Relaxed structures from a DFT study of SiHMe3 adsorbed on hydroxylated hexagonal La2O3(0001), with 10.0 OH per nm²

They can include metastable forms and reference structures, such as a clean host or a free molecule. Learned potentials proposed many of the starting structures, and made any amorphous part.

A slab (C3H22La36O60Si), relaxed in r2SCAN+rVV10 with the first 45 atoms held:
122
Lattice="11.7859 0 0 -5.893 10.2069 0 0 0 33" pbc="T T F"
O 1.963 1.134 5
O 5.891 1.134 5
O 9.82 1.134 5
O -0.001 4.536 5
O 3.927 4.536 5
O 7.856 4.536 5
O -1.966 7.938 5
O 1.963 7.938 5
O 5.891 7.938 5
La -0.001 2.267 5.603
La 3.928 2.267 5.603
La 7.856 2.267 5.603
La -1.965 5.67 5.603
La 1.963 5.67 5.603
La 5.892 5.67 5.603
La -3.93 9.072 5.603
La -0.001 9.072 5.603
La 3.928 9.072 5.603
O 3.926 0 7.106
O 7.855 0 7.106
O 11.784 0 7.106
O 1.962 3.402 7.106
O 5.891 3.402 7.106
O 9.82 3.402 7.106
O -0.002 6.805 7.106
O 3.926 6.805 7.106
O 7.855 6.805 7.106
La 1.96 1.131 8.585
La 5.888 1.131 8.585
La 9.817 1.131 8.585
La -0.005 4.533 8.585
La 3.924 4.533 8.585
La 7.853 4.533 8.585
La -1.969 7.936 8.585
La 1.96 7.936 8.585
La 5.888 7.936 8.585
O -0.004 2.265 9.241
O 3.924 2.265 9.241
O 7.853 2.265 9.241
O -1.968 5.668 9.241
O 1.96 5.668 9.241
O 5.889 5.668 9.241
O -3.933 9.07 9.241
O -0.004 9.07 9.241
O 3.924 9.07 9.241
O 5.881 1.049 11.011
O 1.892 1.156 11.038
O 9.889 1.181 11.045
O 5.885 7.937 10.962
O 3.975 4.564 11.108
O 7.78 4.57 11.082
O -1.917 7.88 11.123
O 1.941 7.907 11.133
O -0.002 4.562 11.254
La 3.906 2.207 11.682
La 7.852 2.219 11.69
La -2.066 5.631 11.748
La 2.045 5.644 11.746
La 5.886 5.783 11.735
La -3.964 9.075 11.748
La -0.002 9.074 11.659
La 3.988 9.115 11.748
La 0.003 2.249 11.795
O 5.846 2.766 13.223
O 6.021 9.868 13.248
O 2.484 3.166 13.33
O -4.048 7.135 13.302
O 4.051 7.274 13.306
O 3.627 0.132 13.415
O 8.149 0.255 13.411
O 9.171 3.259 13.353
H 5.881 3.645 13.681
O 0.045 8.678 13.992
O 1.741 5.796 14.129
O -1.667 5.857 14.117
O 5.848 5.184 14.236
O -0.099 2.369 14.319
La 1.918 1.28 14.712
La 5.89 7.815 14.736
La 5.905 0.775 14.781
La 8.065 4.728 14.819
La 9.647 1.425 14.865
La 3.686 4.563 14.858
La -1.997 8.018 14.906
La 2.104 7.986 14.884
La 0.003 4.634 15.155
O 4.153 2.234 15.725
O 7.425 2.492 15.753
O 4.288 9.405 15.767
O -4.08 9.374 15.867
O 3.901 6.585 16.233
O 7.913 6.672 16.329
O 0.078 6.88 16.27
O 1.862 3.569 16.394
O -1.902 3.674 16.386
O 1.655 9.868 16.432
H 3.764 9.345 16.576
O -1.133 9.643 16.568
H 7.521 2.235 16.676
H 4 2.256 16.674
H -4.074 8.821 16.654
H -0.062 1.305 16.998
H 0.895 9.708 17.012
H -1.883 10.075 16.987
H -0.034 7.362 17.095
H 3.862 6.682 17.188
H 9.609 3.633 17.304
H 7.952 6.549 17.282
H 1.875 3.486 17.35
H 8.983 0.652 18.109
H 5.675 8.735 18.118
Si -0.321 0.986 18.432
H -4.574 9.351 18.743
C 9.64 1.167 18.819
C 6.126 9.446 18.813
H 9.342 2.218 18.859
H 0.387 3.235 19.217
H 1.738 2.092 19.288
C 0.664 2.205 19.46
H 9.439 0.745 19.808
H 5.833 9.164 19.828
H 0.488 2.057 20.528

A slab (C3H22La36O60Si), relaxed in r2SCAN+rVV10 with the first 45 atoms held:
122
Lattice="11.7859 0 0 -5.893 10.2069 0 0 0 33" pbc="T T F"
O 1.963 1.134 5
O 5.891 1.134 5
O 9.82 1.134 5
O -0.001 4.536 5
O 3.927 4.536 5
O 7.856 4.536 5
O -1.966 7.938 5
O 1.963 7.938 5
O 5.891 7.938 5
La -0.001 2.267 5.603
La 3.928 2.267 5.603
La 7.856 2.267 5.603
La -1.965 5.67 5.603
La 1.963 5.67 5.603
La 5.892 5.67 5.603
La -3.93 9.072 5.603
La -0.001 9.072 5.603
La 3.928 9.072 5.603
O 3.926 0 7.106
O 7.855 0 7.106
O 11.784 0 7.106
O 1.962 3.402 7.106
O 5.891 3.402 7.106
O 9.82 3.402 7.106
O -0.002 6.805 7.106
O 3.926 6.805 7.106
O 7.855 6.805 7.106
La 1.96 1.131 8.585
La 5.888 1.131 8.585
La 9.817 1.131 8.585
La -0.005 4.533 8.585
La 3.924 4.533 8.585
La 7.853 4.533 8.585
La -1.969 7.936 8.585
La 1.96 7.936 8.585
La 5.888 7.936 8.585
O -0.004 2.265 9.241
O 3.924 2.265 9.241
O 7.853 2.265 9.241
O -1.968 5.668 9.241
O 1.96 5.668 9.241
O 5.889 5.668 9.241
O -3.933 9.07 9.241
O -0.004 9.07 9.241
O 3.924 9.07 9.241
O 5.881 1.054 11.013
O 1.889 1.155 11.037
O 9.891 1.183 11.045
O 5.887 7.928 10.959
O 3.972 4.564 11.11
O 7.786 4.573 11.082
O -1.918 7.886 11.125
O 1.935 7.908 11.123
O -0.002 4.554 11.261
La 3.901 2.209 11.682
La 7.857 2.224 11.686
La -2.059 5.634 11.747
La 2.041 5.65 11.742
La 5.886 5.777 11.729
La 0.001 9.078 11.654
La 3.988 9.114 11.744
La 0.005 2.238 11.816
La -3.973 9.079 11.75
O 5.85 2.793 13.205
O 5.975 9.856 13.209
O 2.475 3.162 13.334
O 9.202 3.261 13.35
O -4.039 7.146 13.309
O 4.032 7.25 13.295
O 3.626 0.156 13.428
O 8.138 0.262 13.398
H 5.889 3.66 13.683
O 0.039 8.687 13.989
O 1.719 5.807 14.121
O -1.661 5.864 14.118
O 5.864 5.204 14.244
O -0.077 2.332 14.379
La 5.874 7.814 14.719
La 5.902 0.792 14.759
La 1.965 1.306 14.769
La 3.686 4.598 14.829
La 8.077 4.741 14.818
La 9.635 1.422 14.858
La -2 8.029 14.9
La 2.088 7.993 14.89
La 0 4.631 15.154
O 4.193 2.304 15.716
O 7.424 2.507 15.727
O -4.147 9.348 15.839
O 4.278 9.403 15.755
O 3.888 6.587 16.229
O 0.076 6.893 16.265
O 1.849 3.607 16.39
O -1.91 3.675 16.399
O -3.823 6.686 16.355
O 1.657 9.908 16.411
O -1.161 9.688 16.543
H 7.516 2.229 16.645
H -4.062 8.745 16.588
H 3.765 9.38 16.573
H 4.096 2.222 16.67
H 0.908 9.75 17.004
H -1.876 10.094 17.043
H -0.031 7.338 17.111
H 3.882 6.726 17.179
H 11.555 0.371 17.287
H 2.113 3.513 17.307
H 9.622 3.61 17.323
H -3.72 6.482 17.289
H -0.179 2.118 17.609
H 2.651 1.167 17.808
C -0.078 1.127 18.063
Si 1.598 0.917 18.845
H 10.914 1.01 18.807
H -4.285 8.638 18.757
C -4.056 9.393 19.513
H 1.738 3.2 19.828
H -3.029 9.23 19.848
C 1.866 2.18 20.201
H -4.719 9.217 20.363
H 2.865 2.104 20.633
H 1.142 2.038 21.008

A slab (C3H22La36O60Si), relaxed in r2SCAN+rVV10 with the first 45 atoms held:
122
Lattice="11.7859 0 0 -5.893 10.2069 0 0 0 33" pbc="T T F"
O 1.963 1.134 5
O 5.891 1.134 5
O 9.82 1.134 5
O -0.001 4.536 5
O 3.927 4.536 5
O 7.856 4.536 5
O -1.966 7.938 5
O 1.963 7.938 5
O 5.891 7.938 5
La -0.001 2.267 5.603
La 3.928 2.267 5.603
La 7.856 2.267 5.603
La -1.965 5.67 5.603
La 1.963 5.67 5.603
La 5.892 5.67 5.603
La -3.93 9.072 5.603
La -0.001 9.072 5.603
La 3.928 9.072 5.603
O 3.926 0 7.106
O 7.855 0 7.106
O 11.784 0 7.106
O 1.962 3.402 7.106
O 5.891 3.402 7.106
O 9.82 3.402 7.106
O -0.002 6.805 7.106
O 3.926 6.805 7.106
O 7.855 6.805 7.106
La 1.96 1.131 8.585
La 5.888 1.131 8.585
La 9.817 1.131 8.585
La -0.005 4.533 8.585
La 3.924 4.533 8.585
La 7.853 4.533 8.585
La -1.969 7.936 8.585
La 1.96 7.936 8.585
La 5.888 7.936 8.585
O -0.004 2.265 9.241
O 3.924 2.265 9.241
O 7.853 2.265 9.241
O -1.968 5.668 9.241
O 1.96 5.668 9.241
O 5.889 5.668 9.241
O -3.933 9.07 9.241
O -0.004 9.07 9.241
O 3.924 9.07 9.241
O 5.875 1.054 11.013
O 1.892 1.151 11.033
O 9.891 1.184 11.047
O 5.884 7.933 10.962
O 3.966 4.562 11.116
O 7.779 4.571 11.076
O -1.907 7.878 11.121
O 1.944 7.915 11.125
O 0.001 4.558 11.263
La 3.895 2.207 11.685
La 7.85 2.222 11.691
La -2.066 5.629 11.747
La 2.043 5.656 11.745
La 5.885 5.777 11.73
La -3.957 9.067 11.742
La 0.003 9.079 11.658
La 3.99 9.119 11.744
La 0.008 2.244 11.804
O 5.828 2.781 13.219
O 6.058 9.863 13.235
O 2.456 3.139 13.345
O -4.037 7.112 13.297
O 4.043 7.279 13.295
O 3.622 0.115 13.421
O 8.135 0.282 13.396
O 9.169 3.275 13.357
H 5.883 3.655 13.684
O 0.062 8.686 13.994
O 1.75 5.795 14.126
O -1.645 5.867 14.112
O 5.845 5.194 14.241
O -0.113 2.342 14.343
La 1.895 1.232 14.72
La 5.888 7.801 14.717
La 5.895 0.788 14.775
La 8.069 4.755 14.815
La 9.603 1.438 14.883
La 3.68 4.548 14.853
La -1.974 8.022 14.903
La 2.111 7.987 14.899
La 0.009 4.619 15.136
O 4.109 2.214 15.724
O 7.375 2.537 15.736
O 4.287 9.399 15.682
O -4.104 9.331 15.887
O 3.91 6.582 16.228
O 0.097 6.876 16.269
O 1.862 3.639 16.446
O -1.929 3.683 16.382
O -3.83 6.689 16.365
O 1.704 9.937 16.405
H 3.863 9.355 16.548
H -4.045 8.661 16.581
O -1.104 9.643 16.562
H 3.945 2.243 16.672
H 7.49 2.294 16.66
H -0.068 1.284 16.965
H 0.967 9.789 17.015
H -1.823 10.094 17.014
H -0.027 7.356 17.093
H 3.897 6.693 17.182
H -2.079 3.659 17.33
H 8.045 6.473 17.297
H 1.916 3.742 17.399
H 5.592 8.794 18.276
H 2.403 0.061 18.353
Si 0.125 1.024 18.421
H 2.485 1.825 18.46
H 4.114 9.657 18.727
C 1.953 0.94 18.818
C 5.196 9.615 18.881
H -0.297 3.406 19.012
H 10.031 2.43 19.236
C -0.668 2.439 19.36
H 2.11 0.87 19.897
H 5.373 9.377 19.933
H -0.463 2.366 20.431

A slab (C3H22La36O60Si), relaxed in r2SCAN+rVV10 with the first 45 atoms held:
122
Lattice="11.7859 0 0 -5.893 10.2069 0 0 0 33" pbc="T T F"
O 1.963 1.134 5
O 5.891 1.134 5
O 9.82 1.134 5
O -0.001 4.536 5
O 3.927 4.536 5
O 7.856 4.536 5
O -1.966 7.938 5
O 1.963 7.938 5
O 5.891 7.938 5
La -0.001 2.267 5.603
La 3.928 2.267 5.603
La 7.856 2.267 5.603
La -1.965 5.67 5.603
La 1.963 5.67 5.603
La 5.892 5.67 5.603
La -3.93 9.072 5.603
La -0.001 9.072 5.603
La 3.928 9.072 5.603
O 3.926 0 7.106
O 7.855 0 7.106
O 11.784 0 7.106
O 1.962 3.402 7.106
O 5.891 3.402 7.106
O 9.82 3.402 7.106
O -0.002 6.805 7.106
O 3.926 6.805 7.106
O 7.855 6.805 7.106
La 1.96 1.131 8.585
La 5.888 1.131 8.585
La 9.817 1.131 8.585
La -0.005 4.533 8.585
La 3.924 4.533 8.585
La 7.853 4.533 8.585
La -1.969 7.936 8.585
La 1.96 7.936 8.585
La 5.888 7.936 8.585
O -0.004 2.265 9.241
O 3.924 2.265 9.241
O 7.853 2.265 9.241
O -1.968 5.668 9.241
O 1.96 5.668 9.241
O 5.889 5.668 9.241
O -3.933 9.07 9.241
O -0.004 9.07 9.241
O 3.924 9.07 9.241
O 5.882 1.054 11.014
O 1.89 1.156 11.037
O 9.891 1.183 11.045
O 5.887 7.929 10.959
O 3.972 4.565 11.11
O 7.786 4.573 11.082
O -1.918 7.887 11.125
O 1.934 7.908 11.123
O -0.002 4.554 11.261
La 3.901 2.209 11.682
La 7.857 2.224 11.687
La -2.059 5.635 11.747
La 2.041 5.65 11.741
La 5.886 5.777 11.729
La 0 9.078 11.654
La 3.988 9.114 11.744
La 0.005 2.238 11.816
La -3.973 9.079 11.75
O 5.85 2.794 13.204
O 5.974 9.856 13.209
O 2.475 3.163 13.334
O -4.039 7.147 13.31
O 4.032 7.25 13.295
O 3.626 0.157 13.429
O 8.139 0.263 13.398
O 9.202 3.262 13.35
H 5.889 3.66 13.684
O 0.039 8.688 13.989
O 1.719 5.808 14.121
O -1.661 5.865 14.118
O 5.865 5.205 14.244
O -0.076 2.332 14.379
La 5.874 7.814 14.719
La 5.903 0.793 14.759
La 1.966 1.307 14.77
La 3.686 4.6 14.829
La 8.077 4.742 14.819
La 9.635 1.422 14.858
La -1.999 8.03 14.9
La 2.088 7.994 14.89
La 0 4.631 15.153
O 4.194 2.305 15.716
O 7.425 2.508 15.727
O -4.148 9.348 15.84
O 4.278 9.403 15.755
O 3.888 6.588 16.229
O 0.077 6.894 16.265
O 1.849 3.608 16.389
O -1.909 3.675 16.399
O -3.82 6.686 16.356
O 1.657 9.908 16.411
O -1.162 9.689 16.543
H 7.517 2.23 16.646
H -4.062 8.746 16.589
H 3.765 9.38 16.574
H 4.098 2.224 16.67
H 0.908 9.75 17.004
H -1.875 10.096 17.044
H -0.031 7.337 17.111
H 3.882 6.727 17.179
H 11.552 0.372 17.291
H 2.114 3.514 17.306
H 9.623 3.612 17.323
H -3.715 6.483 17.29
H -0.183 2.12 17.614
H 2.648 1.174 17.806
C -0.079 1.129 18.067
Si 1.599 0.922 18.846
H 10.914 1.011 18.813
H -4.283 8.644 18.754
C -4.05 9.398 19.51
H 1.738 3.205 19.827
H -3.021 9.235 19.838
C 1.867 2.186 20.2
H -4.707 9.219 20.365
H 2.867 2.111 20.631
H 1.145 2.043 21.008
